Relaxed structures from a DFT study of MoNBr2 adsorbed on Mo/N-terminated β-Mo2N(001)

They can include metastable forms and reference structures, such as a clean host or a free molecule. Learned potentials proposed many of the starting structures, and made any amorphous part.

A slab (Br2Mo73N37), relaxed in rev-vdW-DF2 with the first 72 atoms held:
112
Lattice="12.0037 0 0 -3.0009 9.0027 0 0 0 25" pbc="T T F"
Mo 1.511 1.5 6
Mo 7.512 1.5 6
Mo -1.49 4.501 6
Mo 4.511 4.501 6
Mo 1.51 7.502 6
Mo 7.512 7.502 6
N 0.01 0 6.094
N 6.012 0 6.094
N 3.011 3.001 6.094
N 9.013 3.001 6.094
N 0.01 6.002 6.094
N 6.012 6.002 6.094
Mo 4.511 1.5 6.188
Mo 10.513 1.5 6.188
Mo 1.511 4.501 6.188
Mo 7.512 4.501 6.188
Mo -1.49 7.502 6.188
Mo 4.511 7.502 6.188
Mo 3.011 0 7.997
Mo 9.013 0 7.997
Mo 0.01 3.001 7.997
Mo 6.012 3.001 7.997
Mo 3.011 6.002 7.997
Mo 9.013 6.002 7.997
N 1.511 1.5 8.091
N 7.512 1.5 8.091
N -1.49 4.501 8.091
N 4.511 4.501 8.091
N 1.51 7.502 8.091
N 7.512 7.502 8.091
Mo 0.01 0 8.185
Mo 6.012 0 8.185
Mo 3.011 3.001 8.185
Mo 9.013 3.001 8.185
Mo 0.01 6.002 8.185
Mo 6.012 6.002 8.185
Mo 4.511 1.5 9.993
Mo 10.513 1.5 9.993
Mo 1.511 4.501 9.993
Mo 7.512 4.501 9.993
Mo -1.49 7.502 9.993
Mo 4.511 7.502 9.993
N 3.011 0 10.088
N 9.013 0 10.088
N 0.01 3.001 10.088
N 6.012 3.001 10.088
N 3.011 6.002 10.088
N 9.013 6.002 10.088
Mo 1.511 1.5 10.182
Mo 7.512 1.5 10.182
Mo -1.49 4.501 10.182
Mo 4.511 4.501 10.182
Mo 1.51 7.502 10.182
Mo 7.512 7.502 10.182
Mo 0.01 0 11.99
Mo 6.012 0 11.99
Mo 3.011 3.001 11.99
Mo 9.013 3.001 11.99
Mo 0.01 6.002 11.99
Mo 6.012 6.002 11.99
N 4.511 1.5 12.084
N 10.513 1.5 12.084
N 1.511 4.501 12.084
N 7.512 4.501 12.084
N -1.49 7.502 12.084
N 4.511 7.502 12.084
Mo 3.011 0 12.178
Mo 9.013 0 12.178
Mo 0.01 3.001 12.178
Mo 6.012 3.001 12.178
Mo 3.011 6.002 12.178
Mo 9.013 6.002 12.178
N 3.015 2.986 14.049
N 9.012 2.993 14.047
Mo 4.523 4.477 13.975
N 0.002 0.008 14.074
Mo -1.478 4.486 14.09
N -0.001 6.007 14.079
N 6.008 5.997 14.051
N 3.028 8.979 14.057
Mo 1.507 1.542 14.181
Mo 4.533 1.459 14.241
Mo 7.537 1.499 14.168
Mo 1.464 4.447 14.222
Mo 1.488 7.475 14.183
Mo 7.472 7.513 14.182
Mo 4.586 7.571 14.23
Mo 10.484 1.474 14.261
Mo 7.497 4.506 14.261
Mo -1.472 7.521 14.269
Mo 6.005 2.995 15.943
Mo 6.011 0.013 16.043
Mo 9.021 0.027 15.985
Mo 8.956 2.98 16.043
N 4.593 4.465 16.025
Mo 8.982 6.023 15.961
Mo -0.011 8.998 15.992
Mo 2.974 2.909 16.103
Mo 0.037 3.149 16.116
Mo 0.154 5.938 16.145
Mo 3.042 5.99 16.085
Mo 6.056 6.065 16.084
Mo -2.972 8.985 16.063
N 10.374 4.547 16.157
N 1.454 1.46 16.34
N 1.487 7.606 16.329
N 7.508 1.474 16.361
N 7.52 7.559 16.371
N 0.435 4.524 17.647
Mo 2.214 4.676 17.948
Br 4.51 6.5 18.358
Br 3.735 2.668 18.641

A slab (Br2Mo73N37), relaxed in rev-vdW-DF2 with the first 72 atoms held:
112
Lattice="12.0037 0 0 -3.0009 9.0027 0 0 0 25" pbc="T T F"
Mo 1.511 1.5 6
Mo 7.512 1.5 6
Mo -1.49 4.501 6
Mo 4.511 4.501 6
Mo 1.51 7.502 6
Mo 7.512 7.502 6
N 0.01 0 6.094
N 6.012 0 6.094
N 3.011 3.001 6.094
N 9.013 3.001 6.094
N 0.01 6.002 6.094
N 6.012 6.002 6.094
Mo 4.511 1.5 6.188
Mo 10.513 1.5 6.188
Mo 1.511 4.501 6.188
Mo 7.512 4.501 6.188
Mo -1.49 7.502 6.188
Mo 4.511 7.502 6.188
Mo 3.011 0 7.997
Mo 9.013 0 7.997
Mo 0.01 3.001 7.997
Mo 6.012 3.001 7.997
Mo 3.011 6.002 7.997
Mo 9.013 6.002 7.997
N 1.511 1.5 8.091
N 7.512 1.5 8.091
N -1.49 4.501 8.091
N 4.511 4.501 8.091
N 1.51 7.502 8.091
N 7.512 7.502 8.091
Mo 0.01 0 8.185
Mo 6.012 0 8.185
Mo 3.011 3.001 8.185
Mo 9.013 3.001 8.185
Mo 0.01 6.002 8.185
Mo 6.012 6.002 8.185
Mo 4.511 1.5 9.993
Mo 10.513 1.5 9.993
Mo 1.511 4.501 9.993
Mo 7.512 4.501 9.993
Mo -1.49 7.502 9.993
Mo 4.511 7.502 9.993
N 3.011 0 10.088
N 9.013 0 10.088
N 0.01 3.001 10.088
N 6.012 3.001 10.088
N 3.011 6.002 10.088
N 9.013 6.002 10.088
Mo 1.511 1.5 10.182
Mo 7.512 1.5 10.182
Mo -1.49 4.501 10.182
Mo 4.511 4.501 10.182
Mo 1.51 7.502 10.182
Mo 7.512 7.502 10.182
Mo 0.01 0 11.99
Mo 6.012 0 11.99
Mo 3.011 3.001 11.99
Mo 9.013 3.001 11.99
Mo 0.01 6.002 11.99
Mo 6.012 6.002 11.99
N 4.511 1.5 12.084
N 10.513 1.5 12.084
N 1.511 4.501 12.084
N 7.512 4.501 12.084
N -1.49 7.502 12.084
N 4.511 7.502 12.084
Mo 3.011 0 12.178
Mo 9.013 0 12.178
Mo 0.01 3.001 12.178
Mo 6.012 3.001 12.178
Mo 3.011 6.002 12.178
Mo 9.013 6.002 12.178
N -0.007 6.014 14.049
Mo 1.515 1.52 14.117
Mo 7.495 1.49 14.14
N 3.002 3.005 14.051
N 9.015 2.997 14.058
Mo 4.507 4.474 14.142
N 6.022 5.991 14.055
Mo 1.533 7.507 14.128
N -2.995 9.001 14.052
N 3.015 8.994 14.05
Mo 4.541 1.529 14.232
Mo 10.496 4.51 14.161
Mo -1.535 7.469 14.247
Mo 7.515 7.5 14.166
Mo 10.511 1.498 14.266
Mo 1.51 4.527 14.252
Mo 7.534 4.515 14.258
Mo 4.511 7.479 14.256
Mo 9.008 0 15.972
Mo 5.972 2.946 16.025
Mo -0.01 3.001 15.965
Mo 0.002 5.977 16.037
Mo 3.012 5.981 15.967
Mo 6.034 6.024 16.047
Mo 9.004 6.002 15.978
Mo 8.982 8.993 16.046
Mo 3.021 0.018 16.062
Mo 5.974 0.057 16.126
Mo 3.08 2.975 16.126
Mo 9.039 3.026 16.054
N 1.443 1.537 16.213
N 7.561 1.517 16.247
N 1.536 7.439 16.229
N 4.554 4.531 16.257
N -1.501 4.525 16.352
N 7.515 7.503 16.355
N 3.05 0.055 18.113
Mo 4.273 1.267 18.146
Br 2.912 3.332 18.766
Br 3.333 8.905 18.768

A slab (Br2Mo73N37), relaxed in rev-vdW-DF2 with the first 72 atoms held:
112
Lattice="12.0037 0 0 -3.0009 9.0027 0 0 0 25" pbc="T T F"
Mo 1.511 1.5 6
Mo 7.512 1.5 6
Mo -1.49 4.501 6
Mo 4.511 4.501 6
Mo 1.51 7.502 6
Mo 7.512 7.502 6
N 0.01 0 6.094
N 6.012 0 6.094
N 3.011 3.001 6.094
N 9.013 3.001 6.094
N 0.01 6.002 6.094
N 6.012 6.002 6.094
Mo 4.511 1.5 6.188
Mo 10.513 1.5 6.188
Mo 1.511 4.501 6.188
Mo 7.512 4.501 6.188
Mo -1.49 7.502 6.188
Mo 4.511 7.502 6.188
Mo 3.011 0 7.997
Mo 9.013 0 7.997
Mo 0.01 3.001 7.997
Mo 6.012 3.001 7.997
Mo 3.011 6.002 7.997
Mo 9.013 6.002 7.997
N 1.511 1.5 8.091
N 7.512 1.5 8.091
N -1.49 4.501 8.091
N 4.511 4.501 8.091
N 1.51 7.502 8.091
N 7.512 7.502 8.091
Mo 0.01 0 8.185
Mo 6.012 0 8.185
Mo 3.011 3.001 8.185
Mo 9.013 3.001 8.185
Mo 0.01 6.002 8.185
Mo 6.012 6.002 8.185
Mo 4.511 1.5 9.993
Mo 10.513 1.5 9.993
Mo 1.511 4.501 9.993
Mo 7.512 4.501 9.993
Mo -1.49 7.502 9.993
Mo 4.511 7.502 9.993
N 3.011 0 10.088
N 9.013 0 10.088
N 0.01 3.001 10.088
N 6.012 3.001 10.088
N 3.011 6.002 10.088
N 9.013 6.002 10.088
Mo 1.511 1.5 10.182
Mo 7.512 1.5 10.182
Mo -1.49 4.501 10.182
Mo 4.511 4.501 10.182
Mo 1.51 7.502 10.182
Mo 7.512 7.502 10.182
Mo 0.01 0 11.99
Mo 6.012 0 11.99
Mo 3.011 3.001 11.99
Mo 9.013 3.001 11.99
Mo 0.01 6.002 11.99
Mo 6.012 6.002 11.99
N 4.511 1.5 12.084
N 10.513 1.5 12.084
N 1.511 4.501 12.084
N 7.512 4.501 12.084
N -1.49 7.502 12.084
N 4.511 7.502 12.084
Mo 3.011 0 12.178
Mo 9.013 0 12.178
Mo 0.01 3.001 12.178
Mo 6.012 3.001 12.178
Mo 3.011 6.002 12.178
Mo 9.013 6.002 12.178
N 5.994 0.03 14.034
N 9.03 2.986 14.048
N 0.012 5.995 14.05
N 6 6.009 14.047
N -2.973 8.981 14.047
Mo 7.52 1.512 14.139
N 3.007 3.008 14.06
Mo -1.487 4.459 14.136
Mo 1.514 7.517 14.146
Mo 7.493 7.502 14.119
Mo 1.52 1.493 14.157
Mo 4.502 4.528 14.164
Mo 7.498 4.479 14.233
Mo 4.513 7.514 14.239
Mo 4.479 1.464 14.264
Mo 10.511 1.473 14.258
Mo 1.493 4.482 14.26
Mo -1.425 7.549 14.25
Mo 0.011 0.032 16.036
Mo 2.999 0.002 15.977
Mo 0.015 2.99 15.977
Mo 0.017 5.977 16.038
Mo 3.057 6.049 16.011
Mo 5.993 8.988 15.974
Mo 2.972 2.985 16.052
Mo 5.992 2.978 16.056
Mo 8.922 3.117 16.124
Mo 6.106 5.886 16.103
Mo 9.017 6.002 16.112
Mo 3.052 8.883 16.072
N 7.505 1.468 16.226
N 7.495 7.548 16.236
N -1.428 4.452 16.277
N 4.456 4.499 16.267
N 1.445 7.498 16.289
N 1.511 1.485 16.362
Mo 7.578 4.524 17.903
N 8.8 5.8 18.071
Br 4.081 7.554 18.147
Br 5.843 2.821 18.756

A slab (Br2Mo73N37), relaxed in rev-vdW-DF2 with the first 72 atoms held:
112
Lattice="12.0037 0 0 -3.0009 9.0027 0 0 0 25" pbc="T T F"
Mo 1.511 1.5 6
Mo 7.512 1.5 6
Mo -1.49 4.501 6
Mo 4.511 4.501 6
Mo 1.51 7.502 6
Mo 7.512 7.502 6
N 0.01 0 6.094
N 6.012 0 6.094
N 3.011 3.001 6.094
N 9.013 3.001 6.094
N 0.01 6.002 6.094
N 6.012 6.002 6.094
Mo 4.511 1.5 6.188
Mo 10.513 1.5 6.188
Mo 1.511 4.501 6.188
Mo 7.512 4.501 6.188
Mo -1.49 7.502 6.188
Mo 4.511 7.502 6.188
Mo 3.011 0 7.997
Mo 9.013 0 7.997
Mo 0.01 3.001 7.997
Mo 6.012 3.001 7.997
Mo 3.011 6.002 7.997
Mo 9.013 6.002 7.997
N 1.511 1.5 8.091
N 7.512 1.5 8.091
N -1.49 4.501 8.091
N 4.511 4.501 8.091
N 1.51 7.502 8.091
N 7.512 7.502 8.091
Mo 0.01 0 8.185
Mo 6.012 0 8.185
Mo 3.011 3.001 8.185
Mo 9.013 3.001 8.185
Mo 0.01 6.002 8.185
Mo 6.012 6.002 8.185
Mo 4.511 1.5 9.993
Mo 10.513 1.5 9.993
Mo 1.511 4.501 9.993
Mo 7.512 4.501 9.993
Mo -1.49 7.502 9.993
Mo 4.511 7.502 9.993
N 3.011 0 10.088
N 9.013 0 10.088
N 0.01 3.001 10.088
N 6.012 3.001 10.088
N 3.011 6.002 10.088
N 9.013 6.002 10.088
Mo 1.511 1.5 10.182
Mo 7.512 1.5 10.182
Mo -1.49 4.501 10.182
Mo 4.511 4.501 10.182
Mo 1.51 7.502 10.182
Mo 7.512 7.502 10.182
Mo 0.01 0 11.99
Mo 6.012 0 11.99
Mo 3.011 3.001 11.99
Mo 9.013 3.001 11.99
Mo 0.01 6.002 11.99
Mo 6.012 6.002 11.99
N 4.511 1.5 12.084
N 10.513 1.5 12.084
N 1.511 4.501 12.084
N 7.512 4.501 12.084
N -1.49 7.502 12.084
N 4.511 7.502 12.084
Mo 3.011 0 12.178
Mo 9.013 0 12.178
Mo 0.01 3.001 12.178
Mo 6.012 3.001 12.178
Mo 3.011 6.002 12.178
Mo 9.013 6.002 12.178
N 0.014 0.003 14.042
N 3.012 3.013 14.041
Mo 1.534 7.475 13.987
N 3.015 8.989 14.049
Mo 1.505 1.533 14.062
N 9.01 2.998 14.078
N 0 6.009 14.052
N 6.031 5.999 14.058
Mo 4.552 1.549 14.24
Mo 7.48 1.488 14.186
Mo -1.486 4.532 14.193
Mo 4.515 4.463 14.168
Mo -1.573 7.432 14.223
Mo 7.53 7.495 14.173
Mo 10.523 1.507 14.267
Mo 1.518 4.514 14.272
Mo 7.534 4.514 14.267
Mo 4.502 7.473 14.258
Mo 3.026 6.01 15.949
Mo 0.005 3.006 15.969
Mo 5.991 2.959 16.035
Mo 5.999 6.008 16.046
Mo 8.982 5.986 15.986
N 1.559 7.444 16.049
Mo 6.019 8.998 15.97
Mo 8.964 8.998 16.039
Mo 3.019 0.024 16.053
Mo 6.043 0.093 16.111
Mo 9.046 3 16.067
Mo -0.052 6.021 16.087
N 1.434 1.519 16.16
Mo 3.095 2.966 16.202
N 7.579 1.535 16.327
N 4.543 4.521 16.309
N 10.489 4.506 16.366
N 7.497 7.487 16.351
Mo 4.083 0.932 18.011
N 3.364 2.546 18.129
Br -0.448 7.524 18.406
Br 3.239 8.567 18.706

A slab (Br2Mo73N37), relaxed in rev-vdW-DF2 with the first 72 atoms held:
112
Lattice="12.0037 0 0 -3.0009 9.0027 0 0 0 25" pbc="T T F"
Mo 1.511 1.5 6
Mo 7.512 1.5 6
Mo -1.49 4.501 6
Mo 4.511 4.501 6
Mo 1.51 7.502 6
Mo 7.512 7.502 6
N 0.01 0 6.094
N 6.012 0 6.094
N 3.011 3.001 6.094
N 9.013 3.001 6.094
N 0.01 6.002 6.094
N 6.012 6.002 6.094
Mo 4.511 1.5 6.188
Mo 10.513 1.5 6.188
Mo 1.511 4.501 6.188
Mo 7.512 4.501 6.188
Mo -1.49 7.502 6.188
Mo 4.511 7.502 6.188
Mo 3.011 0 7.997
Mo 9.013 0 7.997
Mo 0.01 3.001 7.997
Mo 6.012 3.001 7.997
Mo 3.011 6.002 7.997
Mo 9.013 6.002 7.997
N 1.511 1.5 8.091
N 7.512 1.5 8.091
N -1.49 4.501 8.091
N 4.511 4.501 8.091
N 1.51 7.502 8.091
N 7.512 7.502 8.091
Mo 0.01 0 8.185
Mo 6.012 0 8.185
Mo 3.011 3.001 8.185
Mo 9.013 3.001 8.185
Mo 0.01 6.002 8.185
Mo 6.012 6.002 8.185
Mo 4.511 1.5 9.993
Mo 10.513 1.5 9.993
Mo 1.511 4.501 9.993
Mo 7.512 4.501 9.993
Mo -1.49 7.502 9.993
Mo 4.511 7.502 9.993
N 3.011 0 10.088
N 9.013 0 10.088
N 0.01 3.001 10.088
N 6.012 3.001 10.088
N 3.011 6.002 10.088
N 9.013 6.002 10.088
Mo 1.511 1.5 10.182
Mo 7.512 1.5 10.182
Mo -1.49 4.501 10.182
Mo 4.511 4.501 10.182
Mo 1.51 7.502 10.182
Mo 7.512 7.502 10.182
Mo 0.01 0 11.99
Mo 6.012 0 11.99
Mo 3.011 3.001 11.99
Mo 9.013 3.001 11.99
Mo 0.01 6.002 11.99
Mo 6.012 6.002 11.99
N 4.511 1.5 12.084
N 10.513 1.5 12.084
N 1.511 4.501 12.084
N 7.512 4.501 12.084
N -1.49 7.502 12.084
N 4.511 7.502 12.084
Mo 3.011 0 12.178
Mo 9.013 0 12.178
Mo 0.01 3.001 12.178
Mo 6.012 3.001 12.178
Mo 3.011 6.002 12.178
Mo 9.013 6.002 12.178
N 6.009 0.003 14.027
N 0.007 0 14.057
Mo 7.514 1.469 14.133
N 2.999 3.015 14.052
N 9.025 2.99 14.051
N 0.01 6.004 14.055
N 6.017 5.994 14.07
Mo 1.534 7.505 14.132
Mo 1.506 1.504 14.163
Mo -1.48 4.493 14.159
Mo 4.51 4.519 14.16
Mo 4.5 7.514 14.245
Mo 7.501 7.502 14.158
Mo 4.505 1.519 14.26
Mo 10.541 1.524 14.254
Mo 1.477 4.479 14.254
Mo 7.505 4.484 14.255
Mo -1.487 7.509 14.262
Mo 0.013 2.991 15.974
Mo 3.014 2.984 16.043
Mo 6.027 3.011 15.975
Mo 9.015 3.053 16.044
Mo -0.035 5.987 16.05
Mo 9.018 5.986 15.981
Mo -0.006 9 15.972
Mo 3.038 6.032 16.099
Mo 5.951 6.054 16.073
Mo -2.967 9 16.051
Mo 3.065 8.963 16.148
Mo 5.995 8.964 16.103
N 7.531 1.551 16.237
N 1.446 7.506 16.229
N 4.534 4.458 16.28
N 7.568 7.461 16.269
N 1.505 1.51 16.353
N -1.475 4.484 16.358
Mo 4.283 7.725 18.193
N 3.073 8.947 18.217
Br 2.9 5.677 18.75
Br 9.351 0.075 18.753
